Relaxed structures: Fm-3m CdF2(111) on I-42d AgAlS2(110)

7 cells of CdF2(111) on 2 of AgAlS2(110), with [1-21] along [1-11]; the film is strained by −0.7% and −4.7% in the plane and +4.0% along its normal. The learned potential PET-MAD placed the film on the substrate, for up to three pairs of terminations. DFT then relaxed up to 6 Å on each side of the interface, with the rest of the substrate held and the rest of the film rigid, and the same atoms of each slab alone.

The interface (18 Ag, 18 Al, 42 Cd, 84 F and 36 S atoms), relaxed in r2SCAN+rVV10:
198
Lattice="6.5342 0 0 -3.0976 12.696 0 0 0 50.4" pbc="T T F"
S 4.639 3.828 6.815
S 3.09 10.176 6.815
S 2.456 0.876 7.479
S 0.907 7.224 7.479
Ag -1.298 5.989 7.796
Ag -2.847 12.337 7.796
Al 2.968 2.999 7.858
Al 1.419 9.347 7.858
Ag 5.514 3.275 9.115
Ag 3.965 9.623 9.115
S 1.521 4.042 9.197
S -0.028 10.39 9.197
Al 1.729 6.293 9.337
Al 0.18 12.641 9.337
S 5.388 0.724 9.586
S 3.84 7.072 9.586
S 2.159 0.625 11.194
S 0.61 6.973 11.194
Al 0.005 0.001 11.379
Ag 2.505 3.14 11.39
Al -1.544 6.349 11.379
Ag 0.956 9.488 11.39
S 4.874 4.096 11.513
S 3.325 10.443 11.513
S 5.634 0.933 13.21
S 4.085 7.281 13.21
Ag 3.267 0 13.389
Al -0.774 3.174 13.389
Ag 1.718 6.348 13.389
Al -2.323 9.522 13.389
S 1.372 3.828 13.566
S -0.176 10.175 13.566
S 4.639 3.828 15.228
S 3.091 10.175 15.228
Ag 0 0 15.406
Al 2.493 3.174 15.406
Ag -1.549 6.348 15.406
Al 0.944 9.522 15.406
S 2.367 0.933 15.584
S 0.818 7.281 15.584
S 1.592 4.107 17.246
S 0.043 10.455 17.246
Al 3.267 0 17.424
Ag -0.774 3.174 17.424
Al 1.718 6.348 17.424
Ag -2.323 9.522 17.424
S 5.414 0.654 17.602
S 3.865 7.002 17.602
S 2.165 0.545 19.336
Ag 2.567 3.029 19.323
S 0.613 6.993 19.301
Al 3.424 12.646 19.434
Al -1.547 6.349 19.452
Ag 0.914 9.52 19.467
S 4.867 4.108 19.636
S 3.307 10.399 19.648
S 5.48 0.923 21.179
S 4.117 7.239 21.349
Al -0.676 3.127 21.414
S 1.451 3.895 21.465
Al -2.312 9.504 21.518
Ag 1.652 6.476 21.645
S -0.172 10.234 21.674
Ag 3.062 0.115 21.873
Ag -2.97 12.573 23.114
Ag -1.066 6.079 23.198
Al 2.575 3.26 23.297
S 4.847 3.639 23.371
Al 1.006 9.49 23.429
S 3.157 10.106 23.384
S 2.088 1.207 23.93
S 0.945 7.327 23.981
F 2.141 4.405 24.491
F 0.506 10.284 24.887
F 4.96 0.395 25.01
F 4.454 7.91 25.422
F -2.145 11.552 25.748
Cd 5.565 2.258 25.918
Cd 2.261 7.655 26.198
F 4.911 4.298 26.29
Cd 2.046 0.698 26.441
Cd -0.875 6.335 26.357
Cd -1.214 9.749 26.419
Cd 2.237 11.516 26.45
F 1.015 2.808 26.598
Cd 2.705 4.203 26.651
F 1.122 5.726 26.793
F 3.067 9.561 27.038
F 3.614 2.152 27.121
F 0.222 8.227 27.132
F 0.145 11.54 27.209
F -0.136 0.617 27.32
F 3.578 6.244 27.307
F -0.867 6.057 28.743
F -1.138 9.726 28.738
F 2.157 0.667 28.783
F 2.291 11.46 28.818
F 5.523 2.575 28.877
F 2.289 4.221 28.853
F 2.259 7.88 28.87
Cd -0.009 0.673 29.61
Cd 3.374 2.424 29.641
Cd 3.385 6.1 29.64
Cd 0.116 7.899 29.587
Cd 0.099 11.517 29.599
Cd 0.108 4.269 29.692
Cd 3.329 9.685 29.667
F 4.378 0.599 30.444
F 4.516 7.884 30.446
F 1.186 2.435 30.486
F 4.431 4.313 30.482
F 1.206 6.067 30.481
F 1.144 9.71 30.452
F -2.036 11.527 30.452
F -0.028 0.655 32.021
F 3.264 2.469 32.021
F 0.021 4.282 32.021
F 3.312 6.096 32.021
F 0.069 7.91 32.021
F 3.36 9.724 32.021
F 0.118 11.537 32.021
Cd 4.342 0.65 32.849
Cd 1.099 2.464 32.849
Cd 4.39 4.277 32.849
Cd 1.147 6.091 32.849
Cd 4.439 7.905 32.849
Cd 1.196 9.719 32.849
Cd -2.047 11.532 32.849
F 2.177 0.645 33.677
F 5.468 2.459 33.677
F 2.225 4.273 33.677
F -1.018 6.086 33.677
F 2.274 7.9 33.677
F -0.969 9.714 33.677
F 2.322 11.527 33.677
F 4.328 0.655 35.25
F 1.085 2.469 35.25
F 4.377 4.282 35.25
F 1.134 6.096 35.25
F 4.425 7.91 35.25
F 1.182 9.724 35.25
F -2.061 11.537 35.25
Cd 2.164 0.65 36.078
Cd 5.455 2.464 36.078
Cd 2.212 4.277 36.078
Cd -1.031 6.091 36.078
Cd 2.261 7.905 36.078
Cd -0.982 9.719 36.078
Cd 2.309 11.532 36.078
F -0.001 0.645 36.906
F 3.29 2.459 36.906
F 0.047 4.273 36.906
F 3.339 6.086 36.906
F 0.096 7.9 36.906
F 3.387 9.714 36.906
F 0.144 11.527 36.906
F 2.127 0.662 38.46
F 5.418 2.476 38.46
F 2.175 4.29 38.46
F -1.068 6.104 38.46
F 2.224 7.917 38.46
F -1.019 9.731 38.46
F 2.272 11.545 38.46
Cd -0.046 0.661 39.291
Cd 3.246 2.474 39.291
Cd 0.003 4.288 39.291
Cd 3.294 6.102 39.291
Cd 0.051 7.915 39.291
Cd 3.342 9.729 39.291
Cd 0.1 11.543 39.291
F 4.32 0.658 40.106
F 1.077 2.471 40.106
F 4.368 4.285 40.106
F 1.125 6.099 40.106
F 4.417 7.913 40.106
F 1.174 9.726 40.106
F -2.069 11.54 40.106
F -0.086 0.674 41.659
F 3.206 2.488 41.659
F -0.037 4.302 41.659
F 3.254 6.115 41.659
F 0.011 7.929 41.659
F 3.302 9.743 41.659
F 0.06 11.556 41.659
Cd 4.273 0.67 42.51
Cd 1.03 2.484 42.51
Cd 4.321 4.298 42.51
Cd 1.078 6.111 42.51
Cd 4.37 7.925 42.51
Cd 1.127 9.739 42.51
Cd -2.116 11.552 42.51
F 2.087 0.671 43.354
F 5.378 2.485 43.354
F 2.135 4.298 43.354
F -1.108 6.112 43.354
F 2.183 7.926 43.354
F -1.06 9.739 43.354
F 2.232 11.553 43.354

The strained slab of Fm-3m CdF2(111) alone (42 Cd and 84 F atoms), relaxed in r2SCAN+rVV10:
126
Lattice="6.5342 0 0 -3.0976 12.696 0 0 0 32" pbc="T T F"
F 4.412 0.572 7.117
F 1.168 2.386 7.117
F 4.46 4.199 7.115
F 1.218 6.013 7.116
F 4.509 7.826 7.115
F 1.265 9.641 7.116
F -1.977 11.455 7.116
Cd 2.225 0.573 7.964
Cd 5.516 2.386 7.963
Cd 2.274 4.2 7.963
Cd -0.969 6.013 7.963
Cd 2.322 7.828 7.964
Cd -0.921 9.64 7.963
Cd 2.37 11.454 7.964
F 0.056 0.569 8.789
F 3.347 2.383 8.79
F 0.105 4.195 8.789
F 3.396 6.01 8.789
F 0.153 7.823 8.789
F 3.444 9.638 8.79
F 0.2 11.451 8.789
F 2.183 0.587 10.348
F 5.475 2.401 10.348
F 2.231 4.213 10.347
F -1.012 6.029 10.348
F 2.28 7.841 10.349
F -0.963 9.656 10.347
F 2.329 11.469 10.348
Cd 0.013 0.583 11.177
Cd 3.305 2.397 11.177
Cd 0.062 4.211 11.177
Cd 3.352 6.024 11.177
Cd 0.11 7.839 11.177
Cd 3.401 9.652 11.178
Cd 0.159 11.465 11.177
F 4.378 0.58 12.003
F 1.135 2.393 12.003
F 4.427 4.207 12.003
F 1.183 6.021 12.003
F 4.474 7.833 12.003
F 1.232 9.648 12.003
F -2.01 11.462 12.003
F -0.03 0.598 13.56
F 3.261 2.412 13.56
F 0.018 4.226 13.56
F 3.31 6.039 13.56
F 0.067 7.853 13.56
F 3.358 9.667 13.56
F 0.115 11.48 13.56
Cd 4.34 0.593 14.389
Cd 1.097 2.407 14.389
Cd 4.388 4.22 14.389
Cd 1.145 6.034 14.389
Cd 4.436 7.848 14.389
Cd 1.194 9.662 14.389
Cd -2.049 11.475 14.389
F 2.175 0.588 15.216
F 5.466 2.402 15.216
F 2.223 4.216 15.216
F -1.02 6.029 15.216
F 2.271 7.843 15.216
F -0.971 9.657 15.216
F 2.32 11.47 15.216
F 4.326 0.598 16.789
F 1.083 2.412 16.789
F 4.374 4.226 16.789
F 1.131 6.039 16.789
F 4.423 7.853 16.789
F 1.18 9.667 16.789
F -2.063 11.48 16.789
Cd 2.162 0.593 17.618
Cd 5.453 2.407 17.618
Cd 2.21 4.22 17.618
Cd -1.033 6.034 17.618
Cd 2.258 7.848 17.618
Cd -0.984 9.662 17.618
Cd 2.307 11.475 17.618
F -0.003 0.588 18.445
F 3.288 2.402 18.445
F 0.045 4.216 18.445
F 3.336 6.029 18.445
F 0.093 7.843 18.445
F 3.385 9.657 18.445
F 0.142 11.47 18.445
F 2.124 0.605 19.999
F 5.416 2.419 19.999
F 2.173 4.233 19.999
F -1.07 6.047 19.999
F 2.221 7.86 19.999
F -1.022 9.674 19.999
F 2.27 11.488 19.999
Cd -0.048 0.604 20.83
Cd 3.243 2.417 20.83
Cd 0 4.231 20.83
Cd 3.292 6.045 20.83
Cd 0.049 7.858 20.83
Cd 3.34 9.672 20.83
Cd 0.097 11.486 20.83
F 4.317 0.601 21.646
F 1.074 2.414 21.646
F 4.366 4.228 21.646
F 1.123 6.042 21.646
F 4.414 7.856 21.646
F 1.171 9.669 21.646
F -2.072 11.483 21.646
F -0.088 0.617 23.198
F 3.203 2.431 23.198
F -0.04 4.245 23.198
F 3.252 6.058 23.198
F 0.009 7.872 23.198
F 3.3 9.686 23.198
F 0.057 11.499 23.198
Cd 4.27 0.613 24.049
Cd 1.027 2.427 24.049
Cd 4.319 4.24 24.049
Cd 1.076 6.054 24.049
Cd 4.367 7.868 24.049
Cd 1.124 9.682 24.049
Cd -2.119 11.495 24.049
F 2.084 0.614 24.893
F 5.375 2.428 24.893
F 2.132 4.241 24.893
F -1.11 6.055 24.893
F 2.181 7.869 24.893
F -1.062 9.682 24.893
F 2.229 11.496 24.893
